Relaxed structures: Im-3m Li(110) on P6/mmm NbAu2(10-10)

9 cells of Li(110) on 6 of NbAu2(10-10), with [1-12] along [0001]; the film is strained by +3.0% and −3.6% in the plane and +0.4% along its normal. The learned potential PET-MAD placed the film on the substrate, for up to three pairs of terminations. DFT then relaxed up to 6 Å on each side of the interface, with the rest of the substrate held and the rest of the film rigid, and the same atoms of each slab alone.

The interface (Au36Li45Nb18), relaxed in r2SCAN+rVV10:
99
Lattice="8.2005 0 0 0 9.3007 0 0 0 35.84" pbc="T T F"
Au 1.371 2.32 7.106
Au 4.104 2.32 7.106
Au 6.838 2.32 7.106
Au 1.371 6.971 7.106
Au 4.104 6.971 7.106
Au 6.838 6.971 7.106
Nb 0.001 4.649 8.478
Nb 2.734 4.649 8.478
Nb 5.468 4.649 8.478
Nb 0.001 9.3 8.478
Nb 2.734 9.3 8.478
Nb 5.468 9.3 8.478
Au 1.37 2.323 9.82
Au 4.104 2.323 9.82
Au 6.837 2.323 9.82
Au 1.37 6.974 9.82
Au 4.104 6.974 9.82
Au 6.837 6.974 9.82
Au 1.367 4.649 11.139
Au 4.101 4.649 11.139
Au 6.834 4.649 11.139
Au 1.367 9.299 11.139
Au 4.101 9.299 11.139
Au 6.834 9.299 11.139
Nb 0 2.325 12.475
Nb 2.733 2.325 12.475
Nb 5.467 2.325 12.475
Nb 0 6.976 12.475
Nb 2.733 6.976 12.475
Nb 5.467 6.976 12.475
Au 6.826 0.042 13.811
Au 1.36 0.092 13.832
Au 4.092 0.078 13.831
Au 1.357 4.574 13.829
Au 4.091 4.558 13.836
Au 6.819 4.608 13.813
Au 1.345 6.986 15.078
Au 4.084 6.965 15.069
Au 6.812 6.972 15.106
Au 6.836 2.329 15.257
Au 1.376 2.336 15.422
Au 4.089 2.315 15.413
Nb 8.154 4.728 16.427
Nb 5.491 9.238 16.436
Nb 8.174 9.258 16.449
Nb 5.449 4.675 16.51
Nb 2.699 4.763 16.452
Nb 2.691 9.196 16.463
Au 1.306 6.956 17.827
Au 4.058 7.033 17.799
Au 6.791 6.971 17.843
Li 3.806 2.253 17.915
Li 1.026 2.364 17.9
Au 6.53 2.248 17.976
Li 4.33 0.025 19.116
Au 4.096 4.472 19.106
Li 6.86 4.594 19.134
Li 1.514 4.727 19.132
Li 7.072 9.255 19.125
Au 1.633 0.195 19.151
Li 5.325 6.715 19.958
Li 0.005 7.057 20.119
Li 2.682 7.118 20.077
Li 7.987 2.127 20.268
Li 2.566 2.393 20.415
Li 5.36 2.544 20.509
Li 0.816 0.034 21.707
Li 3.553 4.815 21.654
Li 3.468 0.071 21.772
Li 0.744 4.482 21.897
Li 6.282 5.138 21.93
Li 6.192 8.668 21.907
Li 7.577 0.186 24.227
Li 4.843 1.219 24.227
Li 2.11 2.252 24.227
Li 7.577 3.286 24.227
Li 4.843 4.319 24.227
Li 2.11 5.353 24.227
Li 7.577 6.386 24.227
Li 4.843 7.42 24.227
Li 2.11 8.453 24.227
Li 3.485 0.178 26.649
Li 0.752 1.211 26.649
Li 6.219 2.244 26.649
Li 3.485 3.278 26.649
Li 0.752 4.311 26.649
Li 6.219 5.345 26.649
Li 3.485 6.378 26.649
Li 0.752 7.411 26.649
Li 6.219 8.445 26.649
Li 7.58 0.181 29.018
Li 4.847 1.214 29.018
Li 2.113 2.248 29.018
Li 7.58 3.281 29.018
Li 4.847 4.314 29.018
Li 2.113 5.348 29.018
Li 7.58 6.381 29.018
Li 4.847 7.415 29.018
Li 2.113 8.448 29.018

The strained slab of Im-3m Li(110) alone (Li45), relaxed in r2SCAN+rVV10:
45
Lattice="8.2005 0 0 0 9.3007 0 0 0 23.04" pbc="T T F"
Li 7.497 0.585 6.732
Li 4.764 1.619 6.732
Li 2.03 2.652 6.732
Li 7.497 3.685 6.732
Li 4.764 4.719 6.732
Li 2.03 5.752 6.732
Li 7.497 6.786 6.732
Li 4.764 7.819 6.732
Li 2.03 8.852 6.732
Li 3.401 0.583 9.099
Li 0.667 1.617 9.099
Li 6.134 2.65 9.099
Li 3.401 3.684 9.099
Li 0.667 4.717 9.099
Li 6.134 5.75 9.099
Li 3.401 6.784 9.099
Li 0.667 7.817 9.099
Li 6.134 8.851 9.099
Li 7.495 0.588 11.517
Li 4.762 1.622 11.517
Li 2.028 2.655 11.517
Li 7.495 3.689 11.517
Li 4.762 4.722 11.517
Li 2.028 5.756 11.517
Li 7.495 6.789 11.517
Li 4.762 7.822 11.517
Li 2.028 8.856 11.517
Li 3.404 0.581 13.939
Li 0.67 1.614 13.939
Li 6.137 2.647 13.939
Li 3.404 3.681 13.939
Li 0.67 4.714 13.939
Li 6.137 5.748 13.939
Li 3.404 6.781 13.939
Li 0.67 7.814 13.939
Li 6.137 8.848 13.939
Li 7.499 0.584 16.308
Li 4.765 1.617 16.308
Li 2.032 2.651 16.308
Li 7.499 3.684 16.308
Li 4.765 4.717 16.308
Li 2.032 5.751 16.308
Li 7.499 6.784 16.308
Li 4.765 7.818 16.308
Li 2.032 8.851 16.308

The interface (Au36Li45Nb18), relaxed in r2SCAN+rVV10:
99
Lattice="8.2005 0 0 0 9.3007 0 0 0 34.56" pbc="T T F"
Nb 0.002 2.332 6.859
Nb 2.736 2.332 6.859
Nb 5.469 2.332 6.859
Nb 0.002 6.982 6.859
Nb 2.736 6.982 6.859
Nb 5.469 6.982 6.859
Au 1.365 0.006 7.651
Au 4.099 0.006 7.651
Au 6.832 0.006 7.651
Au 1.365 4.657 7.651
Au 4.099 4.657 7.651
Au 6.832 4.657 7.651
Au 1.37 2.33 9.292
Au 4.103 2.33 9.292
Au 6.837 2.33 9.292
Au 1.37 6.98 9.292
Au 4.103 6.98 9.292
Au 6.837 6.98 9.292
Nb 0.001 0.002 10.597
Nb 2.734 0.002 10.597
Nb 5.468 0.002 10.597
Nb 0.001 4.652 10.597
Nb 2.734 4.652 10.597
Nb 5.468 4.652 10.597
Au 1.367 2.325 11.942
Au 4.1 2.325 11.942
Au 6.834 2.325 11.942
Au 1.367 6.976 11.942
Au 4.1 6.976 11.942
Au 6.834 6.976 11.942
Au 1.368 0 13.238
Au 4.102 0 13.238
Au 6.835 -0.001 13.239
Au 4.101 4.65 13.238
Au 1.368 4.65 13.238
Au 6.835 4.651 13.239
Nb 2.74 2.324 14.725
Nb 5.47 2.325 14.7
Nb 8.198 2.324 14.698
Nb 0.001 6.976 14.719
Nb 2.739 6.974 14.688
Nb 5.467 6.973 14.717
Au 1.369 0.005 15.91
Au 4.103 0.007 15.912
Au 1.368 4.642 15.911
Au 4.102 4.641 15.911
Au 6.837 4.662 15.912
Au 6.836 9.286 15.912
Au 1.368 2.32 17.498
Au 4.109 2.327 17.505
Au 6.839 2.324 17.456
Au 1.375 6.976 17.465
Au 4.101 6.971 17.465
Au 6.838 6.974 17.525
Li 5.468 0.006 18.127
Li 8.197 0.012 18.119
Li 0.006 4.634 18.131
Li 5.477 4.636 18.114
Li 2.727 4.674 18.123
Li 2.748 9.27 18.122
Li 2.735 2.317 19.736
Li 5.548 2.324 19.826
Li 8.139 2.311 19.834
Li 0.094 6.988 19.76
Li 5.386 6.951 19.763
Li 2.744 6.965 19.88
Li 1.39 0.108 20.665
Li 4.101 4.499 20.667
Li 6.866 4.886 20.733
Li 6.821 9.052 20.735
Li 4.126 0.111 20.773
Li 1.361 4.541 20.775
Li 0.028 0.233 22.985
Li 5.495 1.267 22.985
Li 2.761 2.3 22.985
Li 0.028 3.333 22.985
Li 5.495 4.367 22.985
Li 2.761 5.4 22.985
Li 0.028 6.434 22.985
Li 5.495 7.467 22.985
Li 2.761 8.501 22.985
Li 4.137 0.225 25.407
Li 1.403 1.258 25.407
Li 6.87 2.292 25.407
Li 4.137 3.325 25.407
Li 1.403 4.359 25.407
Li 6.87 5.392 25.407
Li 4.137 6.426 25.407
Li 1.403 7.459 25.407
Li 6.87 8.492 25.407
Li 0.031 0.228 27.776
Li 5.498 1.262 27.776
Li 2.765 2.295 27.776
Li 0.031 3.329 27.776
Li 5.498 4.362 27.776
Li 2.765 5.396 27.776
Li 0.031 6.429 27.776
Li 5.498 7.462 27.776
Li 2.765 8.496 27.776

The interface (Au36Li45Nb18), relaxed in r2SCAN+rVV10:
99
Lattice="8.2005 0 0 0 9.3007 0 0 0 34.56" pbc="T T F"
Au 1.377 0.001 6.519
Au 4.111 0.001 6.519
Au 6.844 0.001 6.519
Au 1.377 4.651 6.519
Au 4.111 4.651 6.519
Au 6.844 4.651 6.519
Au 1.371 2.325 7.882
Au 4.105 2.325 7.882
Au 6.838 2.325 7.882
Au 1.371 6.975 7.882
Au 4.105 6.975 7.882
Au 6.838 6.975 7.882
Nb 0.005 0.005 9.166
Nb 2.738 0.005 9.166
Nb 5.472 0.005 9.166
Nb 0.005 4.655 9.166
Nb 2.738 4.655 9.166
Nb 5.472 4.655 9.166
Au 1.366 2.326 10.556
Au 4.099 2.326 10.556
Au 6.833 2.326 10.556
Au 1.366 6.976 10.556
Au 4.099 6.976 10.556
Au 6.833 6.976 10.556
Au 1.367 0 11.846
Au 4.1 0 11.846
Au 6.834 0 11.846
Au 1.367 4.65 11.846
Au 4.1 4.65 11.846
Au 6.834 4.65 11.846
Nb 2.731 2.326 13.241
Nb 5.465 2.324 13.24
Nb 8.199 2.326 13.24
Nb 2.73 6.976 13.241
Nb 5.465 6.977 13.239
Nb 8.198 6.975 13.241
Au 1.362 0 14.523
Au 4.096 0.003 14.524
Au 6.828 0 14.523
Au 4.095 4.649 14.522
Au 1.362 4.652 14.525
Au 6.83 4.654 14.523
Au 1.367 2.329 16.017
Au 4.101 2.325 16.02
Au 6.834 2.326 16.01
Au 1.366 6.974 16.02
Au 4.1 6.977 16.009
Au 6.834 6.979 16.018
Nb 5.451 0.001 17.116
Nb 8.188 0.008 17.085
Nb 8.18 4.648 17.111
Nb 2.725 4.654 17.104
Nb 5.457 4.654 17.083
Nb 2.723 9.295 17.092
Li 6.734 2.353 18.549
Li 4.028 6.943 18.548
Li 1.292 2.267 18.557
Li 4.01 2.348 18.563
Li 1.274 7.033 18.562
Li 6.752 6.969 18.558
Li 1.407 4.643 19.798
Li 4.042 9.276 19.845
Li 6.996 0.027 19.864
Li 4.245 4.647 19.976
Li 6.808 4.672 19.951
Li 1.432 0.007 20.103
Li 8.185 2.531 21.041
Li 5.433 2.002 21.106
Li 2.744 2.491 21.127
Li 2.703 6.743 21.052
Li 8.173 6.848 21.128
Li 5.473 7.305 21.1
Li 4.018 0.651 23.377
Li 1.285 1.684 23.377
Li 6.752 2.718 23.377
Li 4.018 3.751 23.377
Li 1.285 4.785 23.377
Li 6.752 5.818 23.377
Li 4.018 6.851 23.377
Li 1.285 7.885 23.377
Li 6.752 8.918 23.377
Li 8.127 0.643 25.8
Li 5.394 1.676 25.8
Li 2.66 2.71 25.8
Li 8.127 3.743 25.8
Li 5.394 4.777 25.8
Li 2.66 5.81 25.8
Li 8.127 6.843 25.8
Li 5.394 7.877 25.8
Li 2.66 8.91 25.8
Li 4.022 0.646 28.168
Li 1.288 1.68 28.168
Li 6.755 2.713 28.168
Li 4.022 3.746 28.168
Li 1.288 4.78 28.168
Li 6.755 5.813 28.168
Li 4.022 6.847 28.168
Li 1.288 7.88 28.168
Li 6.755 8.913 28.168
